Relaxed structures from a DFT study of SiMe3Cl adsorbed on chlorinated rutile TiO2(110), with 2.6 terminal Cl and 2.6 bridging Cl per nm²

They can include metastable forms and reference structures, such as a clean host or a free molecule. Learned potentials proposed many of the starting structures, and made any amorphous part.

A slab (C3Cl7H21O75SiTi36), relaxed in r2SCAN+rVV10 with the first 54 atoms held:
143
Lattice="10.9719 0 0 3.3121 10.4601 0 0 0 32" pbc="T T F"
H 0.694 0.504 5
H 3.074 2.247 5
H 5.455 3.991 5
H 7.835 5.734 5
H 10.216 7.477 5
H 12.597 9.221 5
H 6.2 1.511 5.433
O 2.484 1.582 5.391
O 4.865 3.325 5.391
H 8.581 3.255 5.433
H 10.962 4.998 5.433
O 7.245 5.068 5.391
H 2.371 6.741 5.433
O 9.626 6.812 5.391
H 4.751 8.485 5.433
O 12.007 8.555 5.391
H 7.132 10.228 5.433
O 3.415 10.299 5.391
O 6.676 0.872 6.001
O 9.057 2.615 6.001
O 11.438 4.358 6.001
O 2.846 6.102 6.001
O 5.227 7.845 6.001
O 7.608 9.588 6.001
Ti 0 0 7.27
Ti 5.486 0 7.27
O 9.032 0.152 7.27
O 4.321 1.591 7.27
Ti 2.381 1.743 7.27
Ti 7.867 1.743 7.27
O 11.413 1.895 7.27
O 6.701 3.335 7.27
Ti 4.761 3.487 7.27
Ti 10.247 3.487 7.27
O 2.821 3.639 7.27
O 9.082 5.078 7.27
Ti 1.656 5.23 7.27
Ti 7.142 5.23 7.27
O 5.202 5.382 7.27
O 11.463 6.821 7.27
Ti 4.037 6.973 7.27
Ti 9.523 6.973 7.27
O 7.583 7.125 7.27
O 2.871 8.565 7.27
Ti 6.417 8.717 7.27
Ti 11.903 8.717 7.27
O 9.963 8.869 7.27
O 5.252 10.308 7.27
O 6.676 0.872 8.538
O 9.057 2.615 8.538
O 11.438 4.358 8.538
O 2.846 6.102 8.538
O 5.227 7.845 8.538
O 7.608 9.588 8.538
O 2.418 1.744 9.298
O 4.764 3.456 9.295
O 7.165 5.218 9.275
O 9.552 6.973 9.292
O 11.908 8.702 9.284
O 3.338 10.456 9.269
Ti 5.91 4.309 10.444
Ti 13.106 9.569 10.377
O 8.628 0.709 10.532
Ti 1.292 0.924 10.486
O 10.999 2.453 10.533
O 7.138 2.751 10.544
O 2.417 4.202 10.539
O 9.504 4.489 10.541
O 4.801 5.946 10.522
Ti 2.858 6.095 10.55
Ti 8.364 6.12 10.473
O 11.894 6.247 10.535
O 7.184 7.688 10.527
O 3.299 7.992 10.534
O 9.566 9.437 10.546
Ti 7.612 9.591 10.529
O 5.688 9.732 10.538
Ti 6.698 0.849 10.572
O 4.766 1.009 10.571
Ti 9.072 2.62 10.551
Ti 11.463 4.346 10.592
Ti 5.238 7.831 10.643
Ti 10.68 7.787 10.629
Ti 3.599 2.619 10.729
O 2.382 1.721 11.842
O 4.801 3.499 11.837
O 7.167 5.215 11.77
O 9.53 6.96 11.823
O 11.924 8.717 11.833
O 14.28 10.455 11.768
O 11.463 4.363 12.5
O 2.854 6.09 12.489
O 5.244 7.835 12.534
O 7.615 9.57 12.507
O 6.716 0.87 12.582
O 9.064 2.59 12.567
Ti 7.162 5.223 13.538
Ti 3.328 10.451 13.534
Ti 7.893 1.749 13.691
Ti 11.907 8.71 13.663
O 11.412 1.865 13.817
O 6.75 3.344 13.848
O 9.081 5.071 13.829
O 5.263 5.393 13.788
Ti 3.943 6.898 13.789
O 7.576 7.084 13.819
O 2.897 8.579 13.796
Ti 6.479 8.739 13.804
O 5.222 10.275 13.814
O 9.065 0.141 13.866
O 4.339 1.6 13.873
O 2.855 3.598 13.865
Ti 10.398 3.579 13.856
O 11.468 6.852 13.886
O 9.997 8.859 13.858
Ti 8.694 10.4 13.891
Ti 2.374 1.724 14.036
Ti 4.786 3.508 14.018
Ti 1.7 5.226 13.952
Ti 9.53 6.961 14.031
O 11.479 4.367 15.032
O 2.88 6.097 15.004
O 7.587 9.557 14.998
Cl 9.122 2.638 15.649
Cl 6.658 0.816 15.653
Cl 5.239 7.82 15.658
Cl 2.244 1.601 16.248
Cl 4.878 3.704 16.235
Cl 9.389 6.922 16.256
Cl 12.382 8.943 16.431
H 11.769 5.687 17.336
H 2.563 5.746 17.41
C 12.618 6.029 17.928
Si 12.56 7.844 18.264
H 4.022 8.241 18.336
H 10.152 8.074 18.772
H 12.592 5.503 18.888
C 3.175 8.486 18.978
H 3.146 9.57 19.106
C 11.084 8.375 19.252
H 11.069 9.459 19.378
H 3.349 8.032 19.957
H 11.12 7.918 20.245

A slab (C3Cl7H21O75SiTi36), relaxed in r2SCAN+rVV10 with the first 54 atoms held:
143
Lattice="10.9719 0 0 3.3121 10.4601 0 0 0 32" pbc="T T F"
H 0.694 0.504 5
H 3.074 2.247 5
H 5.455 3.991 5
H 7.835 5.734 5
H 10.216 7.477 5
H 12.597 9.221 5
H 6.2 1.511 5.433
O 2.484 1.582 5.391
O 4.865 3.325 5.391
H 8.581 3.255 5.433
H 10.962 4.998 5.433
O 7.245 5.068 5.391
H 2.371 6.741 5.433
O 9.626 6.812 5.391
H 4.751 8.485 5.433
O 12.007 8.555 5.391
H 7.132 10.228 5.433
O 3.415 10.299 5.391
O 6.676 0.872 6.001
O 9.057 2.615 6.001
O 11.438 4.358 6.001
O 2.846 6.102 6.001
O 5.227 7.845 6.001
O 7.608 9.588 6.001
Ti 0 0 7.27
Ti 5.486 0 7.27
O 9.032 0.152 7.27
O 4.321 1.591 7.27
Ti 2.381 1.743 7.27
Ti 7.867 1.743 7.27
O 11.413 1.895 7.27
O 6.701 3.335 7.27
Ti 4.761 3.487 7.27
Ti 10.247 3.487 7.27
O 2.821 3.639 7.27
O 9.082 5.078 7.27
Ti 1.656 5.23 7.27
Ti 7.142 5.23 7.27
O 5.202 5.382 7.27
O 11.463 6.821 7.27
Ti 4.037 6.973 7.27
Ti 9.523 6.973 7.27
O 7.583 7.125 7.27
O 2.871 8.565 7.27
Ti 6.417 8.717 7.27
Ti 11.903 8.717 7.27
O 9.963 8.869 7.27
O 5.252 10.308 7.27
O 6.676 0.872 8.538
O 9.057 2.615 8.538
O 11.438 4.358 8.538
O 2.846 6.102 8.538
O 5.227 7.845 8.538
O 7.608 9.588 8.538
O 0.033 0.005 9.274
O 2.41 1.741 9.307
O 4.761 3.457 9.295
O 7.162 5.218 9.277
O 9.543 6.968 9.281
O 11.916 8.709 9.274
Ti 5.91 4.311 10.443
Ti 13.117 9.581 10.37
O 8.629 0.71 10.534
Ti 1.291 0.924 10.51
O 10.999 2.453 10.543
Ti 9.07 2.624 10.55
O 7.138 2.753 10.543
O 2.416 4.202 10.544
O 9.504 4.49 10.54
O 4.801 5.947 10.528
Ti 8.358 6.119 10.491
O 11.895 6.248 10.528
O 7.181 7.688 10.532
O 3.298 7.994 10.534
O 9.565 9.438 10.54
Ti 7.609 9.592 10.53
O 5.687 9.732 10.543
Ti 6.697 0.849 10.571
O 4.763 1.009 10.569
Ti 11.464 4.345 10.596
Ti 2.858 6.097 10.557
Ti 10.667 7.776 10.587
Ti 3.601 2.622 10.725
Ti 5.235 7.833 10.652
O 4.8 3.5 11.834
O 7.168 5.218 11.775
O 9.537 6.961 11.805
O 11.922 8.717 11.79
O 3.309 10.444 11.8
O 2.386 1.723 11.856
O 11.46 4.369 12.504
O 2.853 6.095 12.498
O 5.233 7.843 12.544
O 7.609 9.569 12.508
O 6.704 0.88 12.575
O 9.065 2.598 12.566
Ti 7.165 5.231 13.546
Ti 11.888 8.729 13.576
Ti 3.325 10.448 13.585
Ti 7.889 1.756 13.683
O 9.036 0.137 13.833
O 11.407 1.864 13.838
O 6.747 3.349 13.839
O 9.085 5.086 13.842
O 5.264 5.397 13.786
Ti 3.935 6.904 13.809
O 7.587 7.088 13.838
O 2.853 8.567 13.83
Ti 6.474 8.741 13.819
O 9.99 8.862 13.833
O 5.217 10.274 13.835
O 4.346 1.604 13.872
O 2.856 3.603 13.865
Ti 10.4 3.581 13.86
O 11.478 6.869 13.887
Ti 8.687 10.406 13.882
Ti 2.381 1.737 14.025
Ti 4.789 3.52 14.019
Ti 1.693 5.239 13.966
Ti 9.54 6.967 14.066
O 11.477 4.368 15.037
O 2.88 6.094 15.021
O 7.586 9.568 15
Cl 9.087 2.677 15.637
Cl 6.69 0.774 15.653
Cl 5.265 7.79 15.659
Cl 2.303 1.635 16.243
Cl 4.912 3.702 16.232
Cl 9.495 6.988 16.283
Cl 13.545 9.903 16.535
H 11.229 2.197 18.179
H 5.448 10.039 18.255
H 9.536 2.006 18.65
Si 13.98 10.279 18.574
H 4.71 8.506 18.731
C 10.551 1.65 18.835
C 4.695 9.584 18.899
H 11.661 9.729 19.213
H 12.687 8.291 19.262
C 12.651 9.359 19.485
H 10.81 1.891 19.87
H 4.979 9.769 19.939
H 12.774 9.484 20.564

A slab (C3Cl7H21O75SiTi36), relaxed in r2SCAN+rVV10 with the first 54 atoms held:
143
Lattice="10.9719 0 0 3.3121 10.4601 0 0 0 32" pbc="T T F"
H 0.694 0.504 5
H 3.074 2.247 5
H 5.455 3.991 5
H 7.835 5.734 5
H 10.216 7.477 5
H 12.597 9.221 5
H 6.2 1.511 5.433
O 2.484 1.582 5.391
O 4.865 3.325 5.391
H 8.581 3.255 5.433
H 10.962 4.998 5.433
O 7.245 5.068 5.391
H 2.371 6.741 5.433
O 9.626 6.812 5.391
H 4.751 8.485 5.433
O 12.007 8.555 5.391
H 7.132 10.228 5.433
O 3.415 10.299 5.391
O 6.676 0.872 6.001
O 9.057 2.615 6.001
O 11.438 4.358 6.001
O 2.846 6.102 6.001
O 5.227 7.845 6.001
O 7.608 9.588 6.001
Ti 0 0 7.27
Ti 5.486 0 7.27
O 9.032 0.152 7.27
O 4.321 1.591 7.27
Ti 2.381 1.743 7.27
Ti 7.867 1.743 7.27
O 11.413 1.895 7.27
O 6.701 3.335 7.27
Ti 4.761 3.487 7.27
Ti 10.247 3.487 7.27
O 2.821 3.639 7.27
O 9.082 5.078 7.27
Ti 1.656 5.23 7.27
Ti 7.142 5.23 7.27
O 5.202 5.382 7.27
O 11.463 6.821 7.27
Ti 4.037 6.973 7.27
Ti 9.523 6.973 7.27
O 7.583 7.125 7.27
O 2.871 8.565 7.27
Ti 6.417 8.717 7.27
Ti 11.903 8.717 7.27
O 9.963 8.869 7.27
O 5.252 10.308 7.27
O 6.676 0.872 8.538
O 9.057 2.615 8.538
O 11.438 4.358 8.538
O 2.846 6.102 8.538
O 5.227 7.845 8.538
O 7.608 9.588 8.538
O 2.418 1.744 9.298
O 4.764 3.456 9.294
O 7.165 5.217 9.275
O 9.552 6.972 9.291
O 11.908 8.702 9.284
O 3.338 10.456 9.269
Ti 5.911 4.308 10.444
Ti 13.107 9.569 10.376
O 8.628 0.708 10.532
Ti 1.292 0.923 10.486
O 10.999 2.453 10.533
O 7.138 2.75 10.545
O 2.417 4.201 10.539
O 9.504 4.489 10.542
O 4.802 5.945 10.522
Ti 8.364 6.12 10.474
O 11.895 6.247 10.535
O 7.184 7.688 10.527
O 3.299 7.992 10.535
O 9.566 9.437 10.546
Ti 7.612 9.591 10.53
O 5.689 9.731 10.539
Ti 6.698 0.848 10.572
O 4.766 1.009 10.572
Ti 9.072 2.62 10.551
Ti 11.463 4.346 10.592
Ti 2.859 6.094 10.551
Ti 5.239 7.83 10.644
Ti 10.68 7.786 10.629
Ti 3.6 2.619 10.729
O 2.382 1.721 11.842
O 4.801 3.499 11.836
O 7.167 5.215 11.77
O 9.53 6.96 11.822
O 11.924 8.717 11.832
O 14.279 10.455 11.768
O 11.464 4.362 12.5
O 2.855 6.089 12.49
O 5.244 7.834 12.534
O 7.616 9.569 12.507
O 6.717 0.87 12.582
O 9.065 2.589 12.567
Ti 7.162 5.222 13.538
Ti 3.329 10.45 13.534
Ti 7.894 1.748 13.692
Ti 11.907 8.71 13.662
O 11.413 1.864 13.817
O 6.75 3.343 13.847
O 9.082 5.07 13.828
O 5.263 5.392 13.789
Ti 3.944 6.898 13.79
O 7.576 7.083 13.82
O 2.898 8.579 13.795
Ti 6.48 8.738 13.805
O 5.223 10.274 13.813
O 9.066 0.14 13.867
O 4.34 1.599 13.872
O 2.855 3.597 13.865
Ti 10.399 3.578 13.856
O 11.469 6.851 13.886
O 9.998 8.858 13.858
Ti 8.695 10.399 13.891
Ti 2.375 1.722 14.037
Ti 4.787 3.507 14.018
Ti 1.701 5.224 13.953
Ti 9.531 6.959 14.033
O 11.479 4.366 15.032
O 2.88 6.096 15.004
O 7.588 9.557 14.998
Cl 9.122 2.639 15.649
Cl 6.658 0.816 15.653
Cl 5.238 7.82 15.658
Cl 2.246 1.598 16.248
Cl 4.88 3.703 16.235
Cl 9.39 6.921 16.257
Cl 12.386 8.944 16.434
H 11.773 5.687 17.329
H 2.566 5.743 17.412
C 12.619 6.028 17.925
Si 12.563 7.842 18.265
H 4.025 8.237 18.34
H 10.155 8.066 18.779
H 12.587 5.501 18.885
C 3.177 8.483 18.981
H 3.149 9.566 19.11
C 11.087 8.371 19.255
H 11.069 9.455 19.38
H 3.35 8.027 19.96
H 11.128 7.915 20.248
